Relaxed structures: Fm-3m Co2MnSi(110) on F-43m ZnS(110)

1 cell of Co2MnSi(110) on 1 of ZnS(110), with [1-10] along [1-10]; the film is strained by −3.6% and −3.6% in the plane and +4.0% along its normal. The learned potential PET-MAD placed the film on the substrate, for up to three pairs of terminations. DFT then relaxed up to 6 Å on each side of the interface, with the rest of the substrate held and the rest of the film rigid, and the same atoms of each slab alone.

The interface (12 Co, 6 Mn, 10 S, 6 Si and 10 Zn atoms), relaxed in r2SCAN+rVV10:
44
Lattice="3.7975 0 0 0 5.3705 0 0 0 43.2" pbc="T T F"
S 3.796 4.121 6.841
Zn 1.896 3.067 7.406
Zn 0.002 5.366 8.781
S 1.9 1.343 8.883
S 0.001 4.047 10.74
Zn 1.9 2.696 10.789
Zn 0 0 12.66
S 1.899 1.343 12.66
Zn 1.899 2.685 14.559
S 0 4.028 14.559
Zn 0 0 16.457
S 1.899 1.343 16.457
Zn 1.899 2.685 18.356
S 0 4.028 18.356
Zn 3.793 0.017 20.241
S 1.893 1.347 20.264
S 3.78 4.029 22.121
Zn 1.882 2.676 22.17
Zn 0.091 5.087 24.108
S 1.844 1.589 24.224
Mn 3.702 1.481 25.949
Co 1.81 0.064 25.989
Co 1.801 2.822 26.107
Si 3.701 4.099 26.289
Co 3.703 0.152 28.094
Si 1.804 1.455 28.092
Co 3.702 2.756 28.131
Mn 1.804 4.152 28.103
Co 1.804 0.106 30.116
Mn 3.704 1.456 30.141
Co 1.805 2.812 30.119
Si 3.704 4.144 30.118
Co 3.709 0.117 32.139
Si 1.81 1.46 32.139
Co 3.709 2.802 32.139
Mn 1.81 4.145 32.139
Co 1.81 0.117 34.188
Mn 3.709 1.46 34.188
Co 1.81 2.802 34.188
Si 3.709 4.145 34.188
Co 3.709 0.117 36.237
Si 1.81 1.46 36.237
Co 3.709 2.802 36.237
Mn 1.81 4.145 36.237

The strained slab of Fm-3m Co2MnSi(110) alone (12 Co, 6 Mn and 6 Si atoms), relaxed in r2SCAN+rVV10:
24
Lattice="3.7975 0 0 0 5.3705 0 0 0 24" pbc="T T F"
Mn 2.97 0.948 6.82
Co 1.071 2.361 7.043
Si 2.97 3.634 7.044
Co 1.071 4.906 7.043
Si 1.071 0.948 8.961
Co 2.97 2.263 8.999
Mn 1.071 3.634 9.03
Co 2.97 5.004 8.999
Mn 2.97 0.948 11.015
Co 1.071 2.3 11.019
Si 2.97 3.634 11
Co 1.071 4.967 11.019
Si 1.071 0.948 13.025
Co 2.97 2.291 13.025
Mn 1.071 3.634 13.025
Co 2.97 4.976 13.025
Mn 2.97 0.948 15.074
Co 1.071 2.291 15.074
Si 2.97 3.634 15.074
Co 1.071 4.976 15.074
Si 1.071 0.948 17.123
Co 2.97 2.291 17.123
Mn 1.071 3.634 17.123
Co 2.97 4.976 17.123
